Relaxed structures: Pt3Ba on amorphous SiO2

The learned potential PET-MAD made the oxide and the electrode by melting and quenching. DFT then relaxed the atoms toward forces of 0.1 eV/Å.

A periodic stack of oxide and electrode (Ba11O68Pt34Si34), relaxed in r2SCAN:
147
Lattice="10.5 0 0 0 10.5 0 0 0 26.5935" pbc="T T T"
Si 9.678 7.448 0.645
O 8.283 8.276 0.561
Si 6.794 8.736 0.939
O 3.163 0.033 1.008
O 0.137 8.524 1.349
Si 5.774 1.145 1.434
O 9.892 6.099 1.581
O 6.604 10.263 1.568
O 6.396 2.583 1.988
O 6.424 7.604 2.013
O 1.021 0.212 2.227
O 4.157 4.221 2.339
O 1.992 5.894 2.272
Si 2.626 0.525 2.49
O 4.483 1.426 2.538
Si 0.064 9.512 2.599
Si 0.439 5.506 2.689
Si 5.05 2.983 2.881
O 0.396 3.887 2.855
Si 3.372 5.492 3.029
O 9.097 10.097 3.088
O 2.203 1.988 3.185
O 4.422 6.694 3.259
Si 5.942 7.21 3.459
O 3.151 9.902 3.588
Si 0.835 2.64 3.808
O 0.632 8.735 3.906
O 9.958 1.823 4.127
O 0.045 6.064 4.171
O 6.883 6.093 4.217
Si 9.013 0.532 4.437
O 5.299 3.254 4.444
O 6.106 8.537 4.39
O 2.915 5.115 4.52
O 7.461 0.912 4.867
Si 3.442 9.865 5.179
O 4.581 0.555 5.321
O 1.393 3.086 5.288
Si 0.528 9.154 5.46
O 9.767 10.184 5.635
Si 2.291 4.338 5.762
Si 7.232 5.947 5.807
Si 10.439 6.219 5.777
Si 6.128 0.781 5.852
O 1.95 9.871 5.899
Si 5.275 3.521 6.049
Si 5.814 8.538 5.997
O 4.17 8.603 5.986
O 8.843 5.835 6.14
O 0.241 7.757 6.248
O 6.377 4.678 6.39
O 1.161 5.321 6.474
O 3.707 3.852 6.551
O 6.565 7.232 6.595
O 5.921 2.162 6.707
O 6.398 9.897 6.693
Ba 2.777 3.486 9.51
Ba 2.246 8.313 9.469
Ba 7.874 5.297 9.557
Pt 10.022 7.262 10.385
Ba 5.774 0.154 10.586
Ba 9.859 0.423 10.756
Pt 5.237 4.65 11.167
Pt 0.827 5.208 11.255
Pt 3.199 6.317 11.349
Pt 5.675 7.256 11.361
Pt 9.327 3.36 11.584
Pt 8.103 8.408 11.648
Pt 2.387 0.267 11.653
Pt 4.203 2.315 11.954
Pt 6.825 2.794 12.043
Pt 1.401 2.69 12.061
Pt 3.716 8.635 12.501
Pt 6.215 9.318 13.267
Ba 7.587 5.699 13.361
Ba 0.581 7.683 13.351
Pt 8.645 10.326 13.608
Pt 0.632 0.731 13.724
Pt 0.143 4.44 13.67
Pt 3.932 0.367 13.95
Pt 8.733 2.408 14.094
Ba 3.511 4.45 14.059
Pt 6.351 1.22 14.312
Pt 5.21 7.682 15.051
Pt 2.864 8.785 15.223
Pt 7.721 8.472 15.334
Pt 0.655 2.709 15.559
Pt 10.304 9.513 15.643
Pt 6.736 3.395 15.687
Pt 9.106 4.413 15.92
Pt 2.188 0.71 15.977
Pt 4.505 2.01 16.059
Pt 1.052 5.401 16.089
Pt 6.935 6.099 16.315
Pt 9.431 6.96 16.422
Pt 3.439 6.519 16.544
Pt 4.818 4.476 16.936
Pt 1.253 7.877 17.08
Ba 8.656 1.101 17.153
Ba 5.207 9.52 17.532
Ba 2.231 3.329 18.159
O 7.503 10.091 18.977
Si 0.503 8.624 19.058
O 0.698 10.288 19.46
O 6.917 7.603 19.57
O 9.498 8.361 19.684
Si 7.968 8.879 19.877
O 1.542 7.997 20.213
O 4.362 7.818 20.261
O 5.469 5.372 20.357
O 2.887 5.715 20.439
Si 5.78 6.979 20.504
O 1.442 1.94 20.739
Si 2.857 7.324 20.757
Si 0.89 0.394 20.921
O 3.63 3.334 20.987
Si 4.123 4.884 21.106
O 7.77 9.129 21.524
Si 2.267 2.888 21.774
O 10.101 0.295 21.967
O 1.849 10.117 22.042
O 6.236 7.123 22.065
O 1.378 4.184 22.202
O 2.847 7.438 22.394
O 4.256 5.254 22.694
Si 7.165 8.266 22.735
O 2.625 2.118 23.139
Si 0.578 10.082 23.106
Si 3.469 6.437 23.499
O 10.333 5.84 23.551
Si 1.059 4.78 23.694
O 8.319 7.579 23.671
O 0.204 8.614 23.659
O 6.168 9.104 23.735
Si 9.845 7.299 24.112
O 0.772 0.65 24.333
O 2.296 5.645 24.307
Si 1.69 1.993 24.465
O 4.343 7.315 24.542
O 0.872 3.412 24.609
Si 5.064 8.733 24.857
O 3.954 9.92 25.082
O 2.705 1.746 25.695
O 10.04 7.121 25.718
Si 3.713 0.586 26.183
O 5.82 8.599 26.282
O 5.169 1.262 26.542
